Relaxed structures: Fd-3m LaNi2(110) on P-3m1 Ba3MgNb2O9(11-20)

2 cells of LaNi2(110) on 1 of Ba3MgNb2O9(11-20), with [001] along [0001]; the film is strained by −2.8% and −3.0% in the plane and +4.0% along its normal. The learned potential PET-MAD placed the film on the substrate, for up to three pairs of terminations. DFT then relaxed up to 6 Å on each side of the interface, with the rest of the substrate held and the rest of the film rigid, and the same atoms of each slab alone.

The interface (21 Ba, 20 La, 7 Mg, 14 Nb, 40 Ni and 63 O atoms), relaxed in r2SCAN+rVV10:
165
Lattice="7.0718 0 0 0 9.9798 0 0 0 48" pbc="T T F"
O 4.806 4.136 7.201
O 2.356 5.951 7.28
O 0.17 2.381 7.488
Ba 2.38 3.408 8.209
Nb 5.79 3.184 8.377
O 4.673 1.572 8.474
Ba 4.766 6.402 8.537
O 2.204 8.438 8.49
O 0.069 5.145 8.611
Ba 0.015 0.077 8.684
Nb 1.397 6.604 8.664
Mg 3.486 9.957 8.857
O 4.799 4.097 9.935
O 7.027 7.564 9.91
O 2.245 0.911 9.996
O 2.428 5.938 10.044
O 4.769 9.073 9.996
O 6.997 2.426 10.152
Nb 1.239 1.742 11.443
Ba 4.705 1.726 11.446
Mg 3.589 4.96 11.439
Ba 7.038 4.958 11.407
O 2.304 3.313 11.458
O 4.804 6.685 11.466
Ba 2.358 8.35 11.536
Nb 5.828 8.313 11.452
O 0.001 9.942 11.458
O 2.307 0.854 12.856
O 0 2.495 12.895
O 4.765 4.136 12.934
O 2.307 5.844 12.934
O 0 7.485 12.895
O 4.765 9.126 12.856
Ba 0 0 14.335
Mg 3.536 0 14.335
O 4.765 1.708 14.335
Ba 2.356 3.327 14.335
Nb 5.804 3.327 14.335
O 0 4.99 14.335
Nb 1.267 6.653 14.335
Ba 4.716 6.653 14.335
O 2.307 8.271 14.335
O 4.765 4.136 15.737
O 2.307 5.844 15.737
O 2.307 0.854 15.815
O 0 2.495 15.776
O 0 7.485 15.776
O 4.765 9.126 15.815
O 0 0 17.216
Nb 1.267 1.663 17.216
Ba 4.716 1.663 17.216
O 2.307 3.282 17.216
Ba 0 4.99 17.216
Mg 3.536 4.99 17.216
O 4.765 6.698 17.216
Ba 2.356 8.316 17.216
Nb 5.804 8.316 17.216
O 2.307 0.854 18.618
O 4.765 9.126 18.618
O 0 2.495 18.657
O 4.765 4.136 18.696
O 2.307 5.844 18.696
O 0 7.485 18.657
Ba 0 0 20.097
Mg 3.536 0 20.097
O 4.765 1.708 20.097
Ba 2.356 3.327 20.097
Nb 5.804 3.327 20.097
O 0 4.99 20.097
Nb 1.267 6.653 20.097
Ba 4.716 6.653 20.097
O 2.307 8.271 20.097
O 0 2.495 21.538
O 4.765 4.136 21.499
O 2.307 5.844 21.499
O 0 7.485 21.538
O 2.307 0.854 21.577
O 4.765 9.126 21.577
Nb 1.251 1.672 22.959
Ba 4.702 1.675 22.956
O 2.314 3.276 22.976
Ba 0.015 5.01 22.963
Mg 3.531 5.001 22.978
O 4.78 6.694 22.988
Ba 2.366 8.297 22.958
Nb 5.811 8.313 22.971
O 0 9.976 22.981
O 2.268 0.873 24.434
O 7.059 2.504 24.366
O 2.288 5.863 24.45
O 7.059 7.538 24.445
O 4.762 9.117 24.417
O 4.734 4.121 24.454
Mg 3.527 0.002 25.749
Ba 7.057 0.029 25.794
Nb 5.883 3.346 25.804
Ba 2.387 3.434 25.8
O 7.056 5.001 25.831
O 4.773 1.649 25.912
Ba 4.671 6.602 25.882
Nb 1.196 6.752 25.874
O 2.366 8.296 25.963
O 0.068 2.535 27.249
O 4.858 4.127 27.275
O 2.138 5.797 27.276
Ni 6.712 7.82 28.109
La 4.81 1.843 28.429
La 0.142 4.92 28.494
La 2.345 7.848 28.754
Ni 3.993 4.724 28.851
La 1.098 1.302 29.211
Ni 4.975 9.225 29.277
Ni 4.977 6.817 29.442
Ni 6.845 8.178 30.503
Ni 2.939 5.663 30.661
Ni 3.177 0.514 30.763
Ni 6.789 2.965 30.776
La 3.767 3.236 31.46
La 5.947 5.571 31.658
La 5.857 0.568 31.787
La 3.918 8.029 31.831
Ni 1.325 4.383 31.892
Ni 1.317 6.898 31.872
Ni 1.372 9.349 31.883
Ni 1.434 1.839 32.04
Ni 3.156 5.59 33.24
Ni 6.624 8.096 33.214
Ni 3.185 0.626 33.272
Ni 6.612 3.102 33.27
La 0.434 0.617 34.526
Ni 4.898 1.864 34.523
La 2.288 3.112 34.525
Ni 4.899 4.359 34.523
La 0.434 5.607 34.526
Ni 4.898 6.853 34.523
La 2.288 8.102 34.525
Ni 4.899 9.349 34.523
Ni 3.129 0.616 35.864
Ni 6.661 3.113 35.86
Ni 3.129 5.606 35.864
Ni 6.661 8.103 35.86
Ni 1.357 1.865 37.109
Ni 1.358 4.359 37.109
Ni 1.357 6.855 37.109
Ni 1.358 9.349 37.109
La 5.939 0.618 37.326
La 3.843 3.112 37.333
La 5.939 5.607 37.326
La 3.843 8.102 37.333
Ni 2.971 0.618 38.382
Ni 6.814 3.112 38.379
Ni 2.971 5.608 38.382
Ni 6.814 8.102 38.379
Ni 4.895 1.869 39.618
Ni 4.895 4.366 39.62
Ni 4.895 6.859 39.618
Ni 4.895 9.356 39.62
Ni 3.115 0.627 40.68
Ni 6.674 3.121 40.673
Ni 3.115 5.617 40.68
Ni 6.674 8.111 40.673
La 0.03 0.631 40.893
La 2.688 3.127 40.9
La 0.03 5.62 40.893
La 2.688 8.117 40.9

The strained slab of Fd-3m LaNi2(110) alone (20 La and 40 Ni atoms), relaxed in r2SCAN+rVV10:
60
Lattice="7.0718 0 0 0 9.9798 0 0 0 25.6" pbc="T T F"
La 4.565 1.894 6.48
Ni 6.967 8.084 6.529
La 2.847 7.88 6.7
La 0.606 5.128 7.164
La 0.778 0.723 7.344
Ni 5.126 6.846 7.541
Ni 5.053 9.337 7.487
Ni 4.865 4.421 7.574
Ni 3.032 5.712 8.615
Ni 3.058 0.533 8.699
Ni 6.624 3.051 8.679
Ni 6.826 8.12 8.801
La 3.574 3.155 9.614
La 3.87 8.084 9.938
La 5.754 0.681 9.992
Ni 1.267 1.835 9.993
Ni 1.247 4.401 9.961
La 5.814 5.576 10.014
Ni 1.349 6.859 9.984
Ni 1.339 9.352 10.062
Ni 6.57 3.109 11.331
Ni 3.116 5.579 11.337
Ni 6.629 8.111 11.344
Ni 3.132 0.654 11.35
La 0.421 0.623 12.657
Ni 4.885 1.869 12.654
La 2.275 3.118 12.656
Ni 4.886 4.365 12.654
La 0.421 5.613 12.657
Ni 4.885 6.859 12.654
La 2.275 8.108 12.656
Ni 4.886 9.355 12.654
Ni 3.116 0.622 13.995
Ni 6.648 3.119 13.991
Ni 3.116 5.612 13.995
Ni 6.648 8.109 13.991
Ni 1.344 1.871 15.24
Ni 1.345 4.365 15.24
Ni 1.344 6.861 15.24
Ni 1.345 9.355 15.24
La 5.926 0.623 15.457
La 3.83 3.118 15.464
La 5.926 5.613 15.457
La 3.83 8.108 15.464
Ni 2.958 0.624 16.514
Ni 6.802 3.118 16.51
Ni 2.958 5.614 16.514
Ni 6.802 8.108 16.51
Ni 4.882 1.874 17.749
Ni 4.882 6.864 17.749
Ni 4.882 4.372 17.751
Ni 4.882 9.361 17.751
Ni 3.102 0.633 18.812
Ni 6.661 3.127 18.805
Ni 3.102 5.623 18.812
Ni 6.661 8.117 18.805
La 0.017 0.636 19.024
La 2.676 3.133 19.032
La 0.017 5.626 19.024
La 2.676 8.123 19.032

The interface (21 Ba, 20 La, 7 Mg, 14 Nb, 40 Ni and 63 O atoms), relaxed in r2SCAN+rVV10:
165
Lattice="7.0718 0 0 0 9.9798 0 0 0 48" pbc="T T F"
O 4.806 4.136 7.322
O 2.356 5.951 7.401
O 0.17 2.381 7.609
Ba 2.38 3.408 8.33
Nb 5.79 3.184 8.498
O 4.673 1.572 8.595
O 2.204 8.438 8.611
O 0.069 5.145 8.732
Ba 4.766 6.402 8.658
Ba 0.015 0.077 8.805
Nb 1.397 6.604 8.786
Mg 3.486 9.957 8.978
O 7.027 7.564 10.031
O 2.245 0.911 10.118
O 4.799 4.097 10.056
O 4.769 9.073 10.117
O 2.428 5.938 10.165
O 6.997 2.426 10.274
Ba 7.038 4.958 11.528
Nb 1.239 1.742 11.564
Ba 4.705 1.726 11.567
O 2.304 3.313 11.579
Mg 3.589 4.96 11.56
O 4.804 6.685 11.587
Nb 5.828 8.313 11.574
O 0.001 9.942 11.579
Ba 2.358 8.35 11.657
O 2.307 0.854 12.977
O 0 2.495 13.016
O 0 7.485 13.016
O 4.765 9.126 12.977
O 4.765 4.136 13.055
O 2.307 5.844 13.055
Ba 0 0 14.457
Mg 3.536 0 14.457
O 4.765 1.708 14.457
Ba 2.356 3.327 14.457
Nb 5.804 3.327 14.457
O 0 4.99 14.457
Nb 1.267 6.653 14.457
Ba 4.716 6.653 14.457
O 2.307 8.271 14.457
O 2.307 0.854 15.936
O 0 2.495 15.897
O 4.765 4.136 15.858
O 2.307 5.844 15.858
O 0 7.485 15.897
O 4.765 9.126 15.936
O 0 0 17.337
Nb 1.267 1.663 17.337
Ba 4.716 1.663 17.337
O 2.307 3.282 17.337
Ba 0 4.99 17.337
Mg 3.536 4.99 17.337
O 4.765 6.698 17.337
Ba 2.356 8.316 17.337
Nb 5.804 8.316 17.337
O 2.307 0.854 18.739
O 4.765 9.126 18.739
O 0 2.495 18.778
O 4.765 4.136 18.817
O 2.307 5.844 18.817
O 0 7.485 18.778
Ba 0 0 20.218
Mg 3.536 0 20.218
O 4.765 1.708 20.218
Ba 2.356 3.327 20.218
Nb 5.804 3.327 20.218
O 0 4.99 20.218
Nb 1.267 6.653 20.218
Ba 4.716 6.653 20.218
O 2.307 8.271 20.218
O 4.765 4.136 21.62
O 2.307 5.844 21.62
O 2.307 0.854 21.698
O 0 2.495 21.659
O 0 7.485 21.659
O 4.765 9.126 21.698
Nb 1.243 1.654 23.08
Ba 4.689 1.662 23.071
O 2.301 3.265 23.093
Ba 0.009 5.014 23.093
Mg 3.53 4.998 23.078
O 4.766 6.717 23.112
Ba 2.365 8.304 23.099
Nb 5.824 8.323 23.104
O 0.004 9.97 23.092
O 6.993 2.493 24.441
O 2.271 5.85 24.505
O 4.796 9.15 24.547
O 2.238 0.875 24.578
O 4.715 4.184 24.564
O 7.046 7.521 24.608
Ba 2.365 3.34 25.854
Nb 5.833 3.309 25.893
Ba 4.729 6.617 25.919
O 2.309 8.293 25.917
Ba 0.002 0.005 25.993
O 4.652 1.76 26.019
O 7.068 5.009 25.954
Nb 1.335 6.681 26.003
Mg 3.574 9.946 25.996
O 0.023 2.5 27.182
O 2.395 5.638 27.213
O 4.909 4.186 27.429
La 0.167 4.75 28.551
Ni 3.521 4.841 28.645
Ni 0.524 7.266 28.671
Ni 0.742 2.008 28.794
Ni 3.91 9.587 28.784
La 4.649 2.154 28.896
La 4.763 7.128 29.626
La 6.718 9.62 29.713
Ni 2.321 0.852 30.017
Ni 2.244 3.345 30.05
Ni 2.141 5.961 30.125
Ni 2.208 8.4 30.056
Ni 4.107 4.628 31.038
Ni 0.35 2.079 31.15
Ni 0.33 7.158 31.216
Ni 4.065 9.57 31.268
La 1.012 4.561 32.233
La 3.322 2.176 32.318
Ni 5.726 3.347 32.39
Ni 5.688 5.88 32.45
Ni 5.781 0.841 32.493
La 3.125 7.008 32.508
Ni 5.737 8.347 32.504
La 1.314 9.641 32.508
Ni 0.469 2.123 33.807
Ni 3.955 4.581 33.801
Ni 0.431 7.083 33.822
Ni 3.999 9.591 33.836
Ni 2.218 0.855 35.13
La 4.825 2.103 35.133
Ni 2.217 3.349 35.13
La 6.679 4.598 35.132
Ni 2.218 5.845 35.13
La 4.825 7.093 35.133
Ni 2.217 8.339 35.13
La 6.679 9.588 35.132
Ni 0.428 2.101 36.444
Ni 4.004 4.595 36.442
Ni 0.428 7.091 36.444
Ni 4.004 9.585 36.442
La 3.202 2.098 37.744
La 1.233 4.592 37.74
La 3.202 7.088 37.744
La 1.233 9.582 37.74
Ni 5.754 0.852 37.904
Ni 5.752 3.348 37.905
Ni 5.754 5.841 37.904
Ni 5.752 8.338 37.905
Ni 0.302 2.099 39.198
Ni 4.131 4.595 39.2
Ni 0.302 7.089 39.198
Ni 4.131 9.585 39.2
Ni 2.216 0.853 40.147
Ni 2.216 3.347 40.147
Ni 2.216 5.843 40.147
Ni 2.216 8.337 40.147
La 4.513 2.102 40.748
La 6.977 4.599 40.733
La 4.513 7.092 40.748
La 6.977 9.589 40.733

The strained slab of Fd-3m LaNi2(110) alone (20 La and 40 Ni atoms), relaxed in r2SCAN+rVV10:
60
Lattice="7.0718 0 0 0 9.9798 0 0 0 26.88" pbc="T T F"
La 2.662 2.075 6.817
La 3.383 7.064 7.274
Ni 3.725 4.4 8.168
Ni 0.56 7.07 8.196
Ni 3.728 9.743 8.168
Ni 6.967 2.077 8.257
La 6.467 4.819 8.669
La 6.465 9.319 8.675
Ni 1.839 0.855 9.072
Ni 1.837 3.305 9.069
Ni 2.188 5.757 9.325
Ni 2.19 8.384 9.322
La 4.378 2.084 9.979
Ni 4.153 4.668 10.539
Ni 4.149 9.481 10.54
Ni 0.318 2.083 10.561
Ni 0.539 7.073 10.612
La 3.463 7.074 11.434
La 1.549 4.291 11.713
La 1.548 9.856 11.714
Ni 5.948 5.805 11.777
Ni 5.947 8.345 11.777
Ni 5.81 0.791 11.861
Ni 5.811 3.38 11.86
Ni 0.58 7.077 13.044
Ni 0.467 2.087 13.126
Ni 4.031 4.586 13.084
Ni 4.031 9.569 13.084
Ni 2.216 0.842 14.344
La 4.822 2.09 14.346
Ni 2.215 3.336 14.344
La 6.677 4.585 14.345
Ni 2.216 5.832 14.344
La 4.822 7.08 14.346
Ni 2.215 8.326 14.344
La 6.677 9.575 14.345
Ni 0.426 2.088 15.658
Ni 4.001 4.582 15.655
Ni 0.426 7.078 15.658
Ni 4.001 9.571 15.655
La 3.199 2.085 16.958
La 1.231 4.579 16.953
La 3.199 7.074 16.958
La 1.231 9.569 16.953
Ni 5.751 0.838 17.118
Ni 5.749 3.335 17.119
Ni 5.751 5.828 17.118
Ni 5.749 8.325 17.119
Ni 0.3 2.086 18.411
Ni 4.129 4.582 18.414
Ni 0.3 7.076 18.411
Ni 4.129 9.572 18.414
Ni 2.213 0.84 19.361
Ni 2.214 3.334 19.36
Ni 2.213 5.83 19.361
Ni 2.214 8.324 19.36
La 6.975 4.586 19.946
La 6.975 9.576 19.946
La 4.511 2.089 19.961
La 4.511 7.079 19.961
